Relaxed structures: F-43m BAs(110) on Ia-3 Sc2O3(100)

6 cells of BAs(110) on 1 of Sc2O3(100), with [001] along [001]; the film is strained by +2.9% and −2.9% in the plane and −0.3% along its normal. The learned potential PET-MAD placed the film on the substrate, for up to three pairs of terminations. DFT then relaxed up to 6 Å on each side of the interface, with the rest of the substrate held and the rest of the film rigid, and the same atoms of each slab alone.

The interface (84 As, 84 B, 96 O and 64 Sc atoms), relaxed in r2SCAN+rVV10:
328
Lattice="9.8413 0 0 0 9.8413 0 0 0 60.48" pbc="T T F"
O 6.272 3.726 7.782
O 8.486 6.121 7.781
Sc 5.436 2.523 8.941
Sc 7.379 4.925 8.898
Sc 9.33 7.316 8.945
Sc 2.461 0.001 9.35
O 3.631 1.706 9.629
O 1.294 8.139 9.628
O 6.395 1.089 9.931
O 8.736 3.509 9.936
O 6.023 6.335 9.935
O 8.369 8.752 9.931
O 1.22 0.989 10.436
O 3.703 8.853 10.438
O 6.046 3.674 10.453
O 8.712 6.167 10.452
Sc 7.507 2.391 11.104
Sc 7.256 7.45 11.105
Sc 5.036 0.363 11.208
Sc 9.727 9.479 11.21
Sc 2.496 2.328 11.303
Sc 9.573 4.614 11.324
Sc 5.191 5.227 11.325
Sc 2.428 7.515 11.304
O 3.816 3.744 12.129
O 1.106 6.099 12.128
O 8.817 1.152 12.187
O 5.946 8.691 12.188
O 1.144 3.413 12.438
O 3.778 6.429 12.439
O 3.425 1.072 12.51
O 1.496 8.77 12.51
O 6.117 1.499 12.638
O 8.262 3.804 12.59
O 6.502 6.04 12.59
O 8.647 8.345 12.638
Sc 7.38 0 13.341
Sc 2.46 4.919 13.256
Sc 9.483 2.446 13.672
Sc 4.604 2.463 13.667
Sc 0.318 7.379 13.667
Sc 5.28 7.397 13.672
Sc 2.46 0 14.041
Sc 7.38 4.921 14.073
O 1.17 1.522 14.732
O 6.091 3.399 14.732
O 8.671 6.442 14.732
O 3.75 8.32 14.732
O 8.32 1.066 14.836
O 3.399 3.855 14.836
O 1.522 5.987 14.836
O 6.442 8.775 14.836
O 3.855 1.17 15.187
O 8.775 3.75 15.187
O 5.987 6.091 15.187
O 1.066 8.671 15.187
Sc 0 0.351 16.126
Sc 2.46 2.46 16.126
Sc 7.381 2.46 16.126
Sc 4.921 4.57 16.126
Sc 0 5.272 16.126
Sc 2.46 7.381 16.126
Sc 7.381 7.381 16.126
Sc 4.921 9.49 16.126
O 5.987 1.17 17.065
O 1.066 3.75 17.065
O 3.855 6.091 17.065
O 8.775 8.671 17.065
O 1.522 1.066 17.416
O 6.442 3.855 17.416
O 8.32 5.987 17.416
O 3.399 8.775 17.416
O 8.671 1.522 17.52
O 3.75 3.399 17.52
O 1.17 6.442 17.52
O 6.091 8.32 17.52
Sc 7.381 0 18.235
Sc 2.46 4.921 18.235
Sc 0.351 2.46 18.586
Sc 5.272 2.46 18.586
Sc 4.57 7.381 18.586
Sc 9.49 7.381 18.586
Sc 2.46 0 18.938
Sc 7.381 4.921 18.938
O 3.75 1.522 19.652
O 8.671 3.399 19.652
O 6.091 6.442 19.652
O 1.17 8.32 19.652
O 6.442 1.066 19.757
O 1.522 3.855 19.757
O 3.399 5.987 19.757
O 8.32 8.775 19.757
O 1.066 1.17 20.108
O 5.987 3.75 20.108
O 8.775 6.091 20.108
O 3.855 8.671 20.108
Sc 4.921 0.351 21.047
Sc 2.46 2.46 21.047
Sc 7.381 2.46 21.047
Sc 0 4.57 21.047
Sc 4.921 5.272 21.047
Sc 2.46 7.381 21.047
Sc 7.381 7.381 21.047
Sc 0 9.49 21.047
O 8.775 1.17 21.985
O 3.855 3.75 21.985
O 1.066 6.091 21.985
O 5.987 8.671 21.985
O 3.399 1.066 22.337
O 8.32 3.855 22.337
O 6.442 5.987 22.337
O 1.522 8.775 22.337
O 6.091 1.522 22.441
O 1.17 3.399 22.441
O 3.75 6.442 22.441
O 8.671 8.32 22.441
Sc 7.382 0 23.128
Sc 2.462 4.922 23.089
Sc 4.567 2.446 23.512
Sc 9.519 2.451 23.509
Sc 0.355 7.4 23.506
Sc 5.24 7.387 23.511
Sc 2.459 0.005 23.857
Sc 7.373 4.915 23.919
O 3.731 8.337 24.545
O 8.342 1.054 24.649
O 1.189 1.522 24.572
O 3.335 3.826 24.592
O 1.583 6.019 24.577
O 6.426 8.782 24.646
O 6.066 3.415 24.745
O 8.692 6.411 24.722
O 3.895 1.166 25.003
O 8.754 3.721 25.032
O 6.001 6.11 25.043
O 1.021 8.692 24.994
Sc 0.233 5.201 25.813
Sc 7.437 2.291 25.903
Sc 4.677 4.62 25.854
Sc 7.345 7.541 25.886
Sc 0.066 0.364 26.013
Sc 2.336 7.455 26.046
Sc 4.871 9.497 25.991
Sc 2.573 2.403 26.064
O 6.193 0.994 26.801
O 8.59 8.841 26.782
O 1.101 3.712 26.919
O 3.761 6.124 26.865
O 1.054 6.341 27.145
O 3.802 3.514 27.194
O 3.445 8.758 27.203
O 1.517 1.081 27.257
O 8.699 1.643 27.416
O 6.112 8.178 27.418
Sc 7.395 9.826 27.97
Sc 2.409 4.973 28.07
Sc 4.378 7.456 28.283
Sc 0.6 2.367 28.354
O 2.634 6.641 29.305
O 2.071 3.408 29.456
As 4.36 1.779 30.47
B 2.998 3.4 30.534
As 9.187 4.993 30.545
As 9.184 8.291 30.515
As 4.431 5.024 30.587
B 3.15 6.637 30.618
As 9.166 1.712 30.732
As 4.384 8.354 30.78
B 8.157 6.641 31.046
B 8.139 0.041 31.11
B 3.354 0.186 31.065
B 8.15 3.391 31.123
B 5.429 1.719 32.339
As 1.854 3.396 32.33
As 1.831 6.649 32.279
B 0.61 8.29 32.345
As 1.802 0.11 32.352
As 6.665 0.094 32.428
B 0.628 1.764 32.429
As 6.65 3.357 32.407
B 0.599 5.013 32.352
B 5.462 4.989 32.366
As 6.69 6.622 32.4
B 5.517 8.274 32.461
As 4.254 1.738 34.043
B 3.022 3.379 34.049
As 4.255 5.015 34.044
As 9.204 5.011 34.027
B 3.009 6.651 34.028
As 9.204 8.294 34.021
B 3.04 0.09 34.067
B 7.979 0.101 34.073
As 9.203 1.74 34.06
B 7.964 3.369 34.063
B 7.974 6.648 34.061
As 4.255 8.28 34.075
As 1.807 0.093 35.73
As 6.728 0.093 35.73
B 0.564 1.733 35.73
B 5.485 1.733 35.73
As 1.807 3.374 35.73
As 6.728 3.374 35.73
B 0.564 5.014 35.73
B 5.485 5.014 35.73
As 1.807 6.654 35.73
As 6.728 6.654 35.73
B 0.564 8.294 35.73
B 5.485 8.294 35.73
B 3.025 0.093 37.416
B 7.945 0.093 37.416
As 4.268 1.734 37.415
As 9.188 1.734 37.415
B 3.025 3.373 37.416
B 7.945 3.373 37.416
As 4.268 5.014 37.415
As 9.188 5.014 37.415
B 3.025 6.654 37.416
B 7.945 6.654 37.416
As 4.268 8.294 37.415
As 9.188 8.294 37.415
As 1.807 0.093 39.101
As 6.728 0.093 39.101
B 0.564 1.733 39.101
B 5.485 1.733 39.101
As 1.807 3.374 39.101
As 6.728 3.374 39.101
B 0.564 5.014 39.101
B 5.485 5.014 39.101
As 1.807 6.654 39.101
As 6.728 6.654 39.101
B 0.564 8.294 39.101
B 5.485 8.294 39.101
B 3.025 0.093 40.787
B 7.945 0.093 40.787
As 4.268 1.734 40.787
As 9.188 1.734 40.787
B 3.025 3.373 40.787
B 7.945 3.373 40.787
As 4.268 5.014 40.787
As 9.188 5.014 40.787
B 3.025 6.654 40.787
B 7.945 6.654 40.787
As 4.268 8.294 40.787
As 9.188 8.294 40.787
As 1.807 0.093 42.472
As 6.728 0.093 42.472
B 0.564 1.733 42.473
B 5.485 1.733 42.473
As 1.807 3.374 42.472
As 6.728 3.374 42.472
B 0.564 5.014 42.473
B 5.485 5.014 42.473
As 1.807 6.654 42.472
As 6.728 6.654 42.472
B 0.564 8.294 42.473
B 5.485 8.294 42.473
B 3.025 0.093 44.159
B 7.945 0.093 44.159
As 4.268 1.734 44.158
As 9.188 1.734 44.158
B 3.025 3.373 44.159
B 7.945 3.373 44.159
As 4.268 5.014 44.158
As 9.188 5.014 44.158
B 3.025 6.654 44.159
B 7.945 6.654 44.159
As 4.268 8.294 44.158
As 9.188 8.294 44.158
As 1.807 0.093 45.844
As 6.728 0.093 45.844
B 0.564 1.733 45.844
B 5.485 1.733 45.844
As 1.807 3.374 45.844
As 6.728 3.374 45.844
B 0.564 5.014 45.844
B 5.485 5.014 45.844
As 1.807 6.654 45.844
As 6.728 6.654 45.844
B 0.564 8.294 45.844
B 5.485 8.294 45.844
B 3.025 0.093 47.53
B 7.945 0.093 47.53
As 4.268 1.734 47.529
As 9.188 1.734 47.529
B 3.025 3.373 47.53
B 7.945 3.373 47.53
As 4.268 5.014 47.529
As 9.188 5.014 47.529
B 3.025 6.654 47.53
B 7.945 6.654 47.53
As 4.268 8.294 47.529
As 9.188 8.294 47.529
As 1.814 0.095 49.21
As 6.735 0.095 49.21
B 0.57 1.735 49.199
B 5.491 1.735 49.199
As 1.814 3.375 49.21
As 6.735 3.375 49.21
B 0.57 5.016 49.199
B 5.491 5.016 49.199
As 1.814 6.656 49.21
As 6.735 6.656 49.21
B 0.57 8.296 49.199
B 5.491 8.296 49.199
B 3.03 0.097 50.901
B 7.95 0.097 50.901
As 4.238 1.736 50.895
As 9.159 1.736 50.895
B 3.03 3.377 50.901
B 7.95 3.377 50.901
As 4.238 5.017 50.895
As 9.159 5.017 50.895
B 3.03 6.657 50.901
B 7.95 6.657 50.901
As 4.238 8.297 50.895
As 9.159 8.297 50.895
B 0.839 1.738 52.176
B 5.76 1.738 52.176
B 0.839 5.018 52.176
B 5.76 5.018 52.176
B 0.839 8.299 52.176
B 5.76 8.299 52.176
As 1.866 0.098 52.704
As 6.787 0.098 52.704
As 1.866 3.378 52.704
As 6.787 3.378 52.704
As 1.866 6.659 52.704
As 6.787 6.659 52.704

The strained slab of F-43m BAs(110) alone (84 As and 84 B atoms), relaxed in r2SCAN+rVV10:
168
Lattice="9.8413 0 0 0 9.8413 0 0 0 35.84" pbc="T T F"
As 4.329 1.733 6.839
As 9.25 1.733 6.839
As 4.329 5.013 6.839
As 9.25 5.013 6.839
As 4.329 8.293 6.84
As 9.25 8.294 6.839
B 3.305 0.093 7.376
B 8.225 0.093 7.375
B 3.304 3.373 7.375
B 8.225 3.373 7.375
B 3.304 6.653 7.375
B 8.225 6.654 7.376
As 1.77 0.093 8.653
As 6.691 0.093 8.652
B 0.564 1.733 8.652
B 5.484 1.734 8.652
As 1.77 3.374 8.652
As 6.691 3.374 8.652
B 0.564 5.014 8.652
B 5.484 5.014 8.652
As 1.77 6.655 8.652
As 6.691 6.654 8.653
B 0.563 8.295 8.652
B 5.484 8.295 8.652
B 3.032 0.094 10.347
B 7.952 0.094 10.347
As 4.266 1.735 10.331
As 9.186 1.734 10.331
B 3.031 3.375 10.347
B 7.952 3.374 10.347
As 4.266 5.014 10.331
As 9.186 5.015 10.331
B 3.032 6.655 10.347
B 7.952 6.655 10.347
As 4.265 8.295 10.332
As 9.186 8.295 10.332
As 1.803 0.095 12.02
As 6.723 0.095 12.02
B 0.56 1.735 12.02
B 5.481 1.735 12.02
As 1.803 3.375 12.02
As 6.723 3.375 12.02
B 0.56 5.015 12.02
B 5.481 5.015 12.02
As 1.803 6.656 12.02
As 6.723 6.656 12.02
B 0.56 8.296 12.02
B 5.481 8.296 12.02
B 3.02 0.095 13.706
B 7.941 0.095 13.706
As 4.263 1.735 13.705
As 9.184 1.735 13.705
B 3.02 3.375 13.706
B 7.941 3.375 13.706
As 4.263 5.015 13.705
As 9.184 5.015 13.705
B 3.02 6.655 13.706
B 7.941 6.655 13.706
As 4.263 8.296 13.705
As 9.184 8.296 13.705
As 1.803 0.095 15.391
As 6.723 0.095 15.391
B 0.56 1.735 15.391
B 5.481 1.735 15.391
As 1.803 3.375 15.391
As 6.723 3.375 15.391
B 0.56 5.015 15.391
B 5.481 5.015 15.391
As 1.803 6.656 15.391
As 6.723 6.656 15.391
B 0.56 8.296 15.391
B 5.481 8.296 15.391
B 3.02 0.095 17.077
B 7.941 0.095 17.077
As 4.263 1.735 17.076
As 9.184 1.735 17.076
B 3.02 3.375 17.077
B 7.941 3.375 17.077
As 4.263 5.015 17.076
As 9.184 5.015 17.076
B 3.02 6.655 17.077
B 7.941 6.655 17.077
As 4.263 8.296 17.076
As 9.184 8.296 17.076
As 1.803 0.095 18.762
As 6.723 0.095 18.762
B 0.56 1.735 18.763
B 5.481 1.735 18.763
As 1.803 3.375 18.762
As 6.723 3.375 18.762
B 0.56 5.015 18.763
B 5.481 5.015 18.763
As 1.803 6.656 18.762
As 6.723 6.656 18.762
B 0.56 8.296 18.763
B 5.481 8.296 18.763
B 3.02 0.095 20.448
B 7.941 0.095 20.448
As 4.263 1.735 20.448
As 9.184 1.735 20.448
B 3.02 3.375 20.448
B 7.941 3.375 20.448
As 4.263 5.015 20.448
As 9.184 5.015 20.448
B 3.02 6.655 20.448
B 7.941 6.655 20.448
As 4.263 8.296 20.448
As 9.184 8.296 20.448
As 1.803 0.095 22.134
As 6.723 0.095 22.134
B 0.56 1.735 22.134
B 5.481 1.735 22.134
As 1.803 3.375 22.134
As 6.723 3.375 22.134
B 0.56 5.015 22.134
B 5.481 5.015 22.134
As 1.803 6.656 22.134
As 6.723 6.656 22.134
B 0.56 8.296 22.134
B 5.481 8.296 22.134
B 3.02 0.095 23.82
B 7.941 0.095 23.82
As 4.263 1.735 23.819
As 9.184 1.735 23.819
B 3.02 3.375 23.82
B 7.941 3.375 23.82
As 4.263 5.015 23.819
As 9.184 5.015 23.819
B 3.02 6.655 23.82
B 7.941 6.655 23.82
As 4.263 8.296 23.819
As 9.184 8.296 23.819
As 1.81 0.096 25.5
As 6.731 0.096 25.5
B 0.566 1.737 25.489
B 5.487 1.737 25.489
As 1.81 3.377 25.5
As 6.731 3.377 25.5
B 0.566 5.017 25.489
B 5.487 5.017 25.489
As 1.81 6.657 25.5
As 6.731 6.657 25.5
B 0.566 8.298 25.489
B 5.487 8.298 25.489
B 3.025 0.098 27.191
B 7.946 0.098 27.191
As 4.234 1.738 27.185
As 9.155 1.738 27.185
B 3.025 3.379 27.191
B 7.946 3.379 27.191
As 4.234 5.018 27.185
As 9.155 5.018 27.185
B 3.025 6.659 27.191
B 7.946 6.659 27.191
As 4.234 8.299 27.185
As 9.155 8.299 27.185
B 0.835 1.739 28.466
B 5.755 1.739 28.466
B 0.835 5.02 28.466
B 5.755 5.02 28.466
B 0.835 8.3 28.466
B 5.755 8.3 28.466
As 1.862 0.099 28.994
As 6.783 0.099 28.994
As 1.862 3.38 28.994
As 6.783 3.38 28.994
As 1.862 6.66 28.994
As 6.783 6.66 28.994

The interface (84 As, 84 B, 96 O and 64 Sc atoms), relaxed in r2SCAN+rVV10:
328
Lattice="9.8413 0 0 0 9.8413 0 0 0 60.48" pbc="T T F"
O 8.388 6.138 7.864
Sc 9.37 7.322 9.027
Sc 4.569 7.184 9.055
Sc 7.641 4.934 9.242
Sc 2.415 0.118 9.383
O 1.343 8.156 9.576
O 6.145 6.564 9.846
O 3.66 1.528 9.87
O 8.879 3.501 9.932
O 3.496 5.941 9.965
O 8.446 8.693 10.026
O 6.584 0.968 10.062
O 3.908 8.7 10.08
O 6.215 3.91 10.324
O 1.175 1.056 10.481
O 8.749 6.106 10.521
Sc 7.415 2.397 11.036
Sc 5.095 0.454 11.075
Sc 5.031 5.153 11.267
Sc 2.434 7.289 11.256
Sc 7.355 7.495 11.328
Sc 9.763 9.535 11.316
Sc 2.573 2.319 11.365
Sc 9.694 4.529 11.425
O 8.801 1.177 12.241
O 3.891 3.724 12.208
O 1.097 6.072 12.179
O 5.934 8.697 12.208
O 1.197 3.401 12.537
O 1.532 8.728 12.487
O 3.427 1.044 12.576
O 6.106 1.559 12.637
O 8.313 3.835 12.622
O 6.449 6.015 12.559
O 3.746 6.428 12.63
O 8.649 8.365 12.721
Sc 7.33 0.061 13.371
Sc 2.495 4.914 13.358
Sc 4.619 2.433 13.721
Sc 9.478 2.442 13.724
Sc 0.35 7.385 13.721
Sc 5.262 7.389 13.703
Sc 7.369 4.925 14.081
Sc 2.473 9.826 14.058
O 1.17 1.522 14.775
O 6.091 3.399 14.775
O 8.671 6.442 14.775
O 3.75 8.32 14.775
O 8.32 1.066 14.879
O 3.399 3.855 14.879
O 1.522 5.987 14.879
O 6.442 8.775 14.879
O 3.855 1.17 15.23
O 8.775 3.75 15.23
O 5.987 6.091 15.23
O 1.066 8.671 15.23
Sc 0 0.351 16.169
Sc 2.46 2.46 16.169
Sc 7.381 2.46 16.169
Sc 4.921 4.57 16.169
Sc 0 5.272 16.169
Sc 2.46 7.381 16.169
Sc 7.381 7.381 16.169
Sc 4.921 9.49 16.169
O 5.987 1.17 17.108
O 1.066 3.75 17.108
O 3.855 6.091 17.108
O 8.775 8.671 17.108
O 1.522 1.066 17.459
O 6.442 3.855 17.459
O 8.32 5.987 17.459
O 3.399 8.775 17.459
O 8.671 1.522 17.563
O 3.75 3.399 17.563
O 1.17 6.442 17.563
O 6.091 8.32 17.563
Sc 7.381 0 18.278
Sc 2.46 4.921 18.278
Sc 0.351 2.46 18.629
Sc 5.272 2.46 18.629
Sc 4.57 7.381 18.629
Sc 9.49 7.381 18.629
Sc 2.46 0 18.98
Sc 7.381 4.921 18.98
O 3.75 1.522 19.695
O 8.671 3.399 19.695
O 6.091 6.442 19.695
O 1.17 8.32 19.695
O 6.442 1.066 19.799
O 1.522 3.855 19.799
O 3.399 5.987 19.799
O 8.32 8.775 19.799
O 1.066 1.17 20.151
O 5.987 3.75 20.151
O 8.775 6.091 20.151
O 3.855 8.671 20.151
Sc 4.921 0.351 21.09
Sc 2.46 2.46 21.09
Sc 7.381 2.46 21.09
Sc 0 4.57 21.09
Sc 4.921 5.272 21.09
Sc 2.46 7.381 21.09
Sc 7.381 7.381 21.09
Sc 0 9.49 21.09
O 8.775 1.17 22.028
O 3.855 3.75 22.028
O 1.066 6.091 22.028
O 5.987 8.671 22.028
O 3.399 1.066 22.38
O 8.32 3.855 22.38
O 6.442 5.987 22.38
O 1.522 8.775 22.38
O 6.091 1.522 22.484
O 1.17 3.399 22.484
O 3.75 6.442 22.484
O 8.671 8.32 22.484
Sc 7.369 0.013 23.191
Sc 2.472 4.919 23.181
Sc 4.573 2.452 23.544
Sc 9.491 2.46 23.535
Sc 0.36 7.404 23.544
Sc 5.228 7.406 23.544
Sc 7.368 4.935 23.9
Sc 2.498 9.795 23.899
O 1.189 1.499 24.57
O 6.095 3.42 24.598
O 1.517 5.994 24.65
O 3.737 8.3 24.634
O 8.301 1.104 24.715
O 3.392 3.824 24.7
O 8.66 6.439 24.736
O 6.412 8.8 24.689
O 5.974 6.113 25.046
O 1.041 8.683 25.026
O 3.911 1.158 25.068
O 8.763 3.765 25.084
Sc 2.5 2.364 25.94
Sc 0.144 5.312 25.861
Sc 7.276 7.527 25.905
Sc 0.03 0.341 25.962
Sc 7.382 2.514 25.971
Sc 4.878 4.649 25.975
Sc 2.428 7.496 26.193
Sc 4.783 9.413 26.198
O 1.096 3.747 26.816
O 3.649 5.951 26.82
O 8.675 8.759 26.765
O 5.992 1.145 27.181
O 3.278 8.888 27.221
O 1.422 1.159 27.284
O 6.395 3.876 27.285
O 8.622 1.603 27.409
O 3.721 3.305 27.385
O 1.038 6.346 27.351
O 6.197 8.316 27.401
Sc 2.349 4.968 27.912
Sc 7.464 9.69 27.926
Sc 0.402 2.453 28.197
Sc 5.281 2.638 28.239
O 1.532 3.693 29.483
As 3.718 8.657 30.411
As 8.546 5.382 30.507
As 3.69 2.12 30.617
As 8.534 2.105 30.628
B 2.311 3.727 30.627
As 3.663 5.356 30.574
As 8.512 8.671 30.557
B 2.695 0.43 30.991
B 2.674 7.043 30.99
B 7.496 7.002 31.039
B 7.49 0.464 31.104
B 7.509 3.77 31.064
As 1.146 0.467 32.31
As 1.142 3.743 32.343
B 4.789 5.38 32.337
B 9.749 5.371 32.321
As 1.125 7.019 32.289
As 5.989 7.021 32.34
B 4.776 8.66 32.322
B 9.772 8.673 32.32
As 5.976 0.464 32.377
B 4.79 2.11 32.38
B 9.772 2.11 32.394
As 5.999 3.746 32.364
B 2.36 0.46 34.035
B 7.284 0.455 34.038
As 3.576 2.11 34.037
As 8.512 2.095 34.025
B 2.339 3.746 34.033
B 7.291 3.747 34.032
As 3.579 5.381 34.018
As 8.521 5.391 34.001
B 2.348 7.024 34.022
B 7.277 7.025 34.021
As 3.583 8.659 34.014
As 8.523 8.662 34.001
As 1.127 0.463 35.703
As 6.048 0.463 35.703
B 4.805 2.103 35.703
B 9.726 2.103 35.703
As 1.127 3.743 35.703
As 6.048 3.743 35.703
B 4.805 5.383 35.703
B 9.726 5.383 35.703
As 1.127 7.024 35.703
As 6.048 7.024 35.703
B 4.805 8.663 35.703
B 9.726 8.663 35.703
B 2.345 0.462 37.389
B 7.265 0.462 37.389
As 3.587 2.103 37.389
As 8.508 2.103 37.389
B 2.345 3.743 37.389
B 7.265 3.743 37.389
As 3.587 5.383 37.389
As 8.508 5.383 37.389
B 2.345 7.023 37.389
B 7.265 7.023 37.389
As 3.587 8.664 37.389
As 8.508 8.664 37.389
As 1.127 0.463 39.074
As 6.048 0.463 39.074
B 4.805 2.103 39.075
B 9.726 2.103 39.075
As 1.127 3.743 39.074
As 6.048 3.743 39.074
B 4.805 5.383 39.075
B 9.726 5.383 39.075
As 1.127 7.024 39.074
As 6.048 7.024 39.074
B 4.805 8.663 39.075
B 9.726 8.663 39.075
B 2.345 0.462 40.76
B 7.265 0.462 40.76
As 3.587 2.103 40.76
As 8.508 2.103 40.76
B 2.345 3.743 40.76
B 7.265 3.743 40.76
As 3.587 5.383 40.76
As 8.508 5.383 40.76
B 2.345 7.023 40.76
B 7.265 7.023 40.76
As 3.587 8.664 40.76
As 8.508 8.664 40.76
As 1.127 0.463 42.446
As 6.048 0.463 42.446
B 4.805 2.103 42.446
B 9.726 2.103 42.446
As 1.127 3.743 42.446
As 6.048 3.743 42.446
B 4.805 5.383 42.446
B 9.726 5.383 42.446
As 1.127 7.024 42.446
As 6.048 7.024 42.446
B 4.805 8.663 42.446
B 9.726 8.663 42.446
B 2.345 0.462 44.132
B 7.265 0.462 44.132
As 3.587 2.103 44.131
As 8.508 2.103 44.131
B 2.345 3.743 44.132
B 7.265 3.743 44.132
As 3.587 5.383 44.131
As 8.508 5.383 44.131
B 2.345 7.023 44.132
B 7.265 7.023 44.132
As 3.587 8.664 44.131
As 8.508 8.664 44.131
As 1.127 0.463 45.817
As 6.048 0.463 45.817
B 4.805 2.103 45.818
B 9.726 2.103 45.818
As 1.127 3.743 45.817
As 6.048 3.743 45.817
B 4.805 5.383 45.818
B 9.726 5.383 45.818
As 1.127 7.024 45.817
As 6.048 7.024 45.817
B 4.805 8.663 45.818
B 9.726 8.663 45.818
B 2.345 0.462 47.503
B 7.265 0.462 47.503
As 3.587 2.103 47.503
As 8.508 2.103 47.503
B 2.345 3.743 47.503
B 7.265 3.743 47.503
As 3.587 5.383 47.503
As 8.508 5.383 47.503
B 2.345 7.023 47.503
B 7.265 7.023 47.503
As 3.587 8.664 47.503
As 8.508 8.664 47.503
As 1.134 0.464 49.184
As 6.055 0.464 49.184
B 4.811 2.105 49.173
B 9.731 2.105 49.173
As 1.134 3.745 49.184
As 6.055 3.745 49.184
B 4.811 5.385 49.173
B 9.731 5.385 49.173
As 1.134 7.025 49.184
As 6.055 7.025 49.184
B 4.811 8.666 49.173
B 9.731 8.666 49.173
B 2.349 0.466 50.875
B 7.27 0.466 50.875
As 3.558 2.106 50.869
As 8.479 2.106 50.869
B 2.349 3.746 50.875
B 7.27 3.746 50.875
As 3.558 5.386 50.869
As 8.479 5.386 50.869
B 2.349 7.027 50.875
B 7.27 7.027 50.875
As 3.558 8.666 50.869
As 8.479 8.666 50.869
B 0.159 2.107 52.149
B 5.08 2.107 52.149
B 0.159 5.388 52.149
B 5.08 5.388 52.149
B 0.159 8.668 52.149
B 5.08 8.668 52.149
As 1.186 0.467 52.678
As 6.107 0.467 52.678
As 1.186 3.748 52.678
As 6.107 3.748 52.678
As 1.186 7.028 52.678
As 6.107 7.028 52.678
